Relaxed structures: In0.375Ga0.625P/In0.375Al0.625P on GaAs(001)

Each layer is strained to the substrate's lattice, and an alloy is one quasirandom cell.

A superlattice of the two layers (Al15Ga15In18P48), relaxed in r2SCAN:
96
Lattice="7.9917 0 0 0 7.9917 0 0 0 33.4108" pbc="T T T"
Ga 0 4.088 0.611
Ga 3.996 4.069 0.64
Ga 3.996 7.9 0.636
In 0 7.907 0.654
P 1.995 4.121 1.939
P 5.997 4.121 1.939
P 2.113 7.866 2.053
P 5.878 7.866 2.053
In 2.037 2.033 3.384
In 5.955 2.033 3.384
Ga 2.034 5.953 3.431
Ga 5.958 5.953 3.431
P 0 5.988 4.696
P 0 1.99 4.839
P 3.996 5.883 4.818
P 3.996 2.108 4.96
In 0 4.026 6.299
Ga 3.996 4.028 6.309
In 0 7.95 6.303
In 3.996 7.96 6.304
P 2.104 4.013 7.73
P 5.888 4.013 7.73
P 1.998 7.988 7.845
P 5.994 7.988 7.845
Ga 2.033 2.038 9.093
Ga 5.959 2.038 9.093
Ga 2.032 5.967 9.088
Ga 5.96 5.967 9.088
P 0 5.887 10.327
P 0 2.117 10.364
P 3.996 5.998 10.435
P 3.996 1.997 10.474
In 0 7.976 11.748
Ga 0 4.028 11.766
Ga 3.996 4.022 11.758
Ga 3.996 7.964 11.79
P 2.012 4.071 13.074
P 5.98 4.071 13.074
P 2.087 7.914 13.179
P 5.905 7.914 13.179
Ga 2.032 5.959 14.505
Ga 5.96 5.959 14.505
In 2.035 2.029 14.584
In 5.957 2.029 14.584
P 0 5.899 15.78
P 3.996 5.969 15.891
P 0 2.087 16.062
P 3.996 1.999 16.174
Al 0 4.078 17.305
Al 3.996 4.067 17.336
In 0 7.901 17.347
Al 3.996 7.905 17.325
P 1.993 4.135 18.629
P 5.999 4.135 18.629
P 2.116 7.863 18.748
P 5.876 7.863 18.748
In 2.034 2.037 20.072
In 5.958 2.037 20.072
Al 2.029 5.96 20.138
Al 5.963 5.96 20.138
P 0 5.988 21.4
P 0 1.993 21.536
P 3.996 5.875 21.514
P 3.996 2.104 21.651
In 0 4.023 23.008
Al 3.996 4.019 23.005
In 0 7.954 23.004
In 3.996 7.957 23.002
P 2.109 4.005 24.44
P 5.883 4.005 24.44
P 1.998 7.986 24.552
P 5.994 7.986 24.552
Al 2.03 2.03 25.796
Al 5.962 2.03 25.796
Al 2.03 5.965 25.789
Al 5.962 5.965 25.789
P 0 5.876 27.024
P 0 2.112 27.064
P 3.996 5.999 27.14
P 3.996 1.993 27.177
Al 0 4.018 28.476
Al 3.996 4.018 28.465
In 0 7.969 28.456
Al 3.996 7.968 28.497
P 2.011 4.079 29.78
P 5.98 4.079 29.78
P 2.09 7.911 29.893
P 5.902 7.911 29.893
Al 2.027 5.96 31.226
Al 5.964 5.96 31.226
In 2.031 2.034 31.294
In 5.96 2.034 31.294
P 0 5.906 32.494
P 3.996 5.97 32.6
P 0 2.093 32.775
P 3.996 1.998 32.876
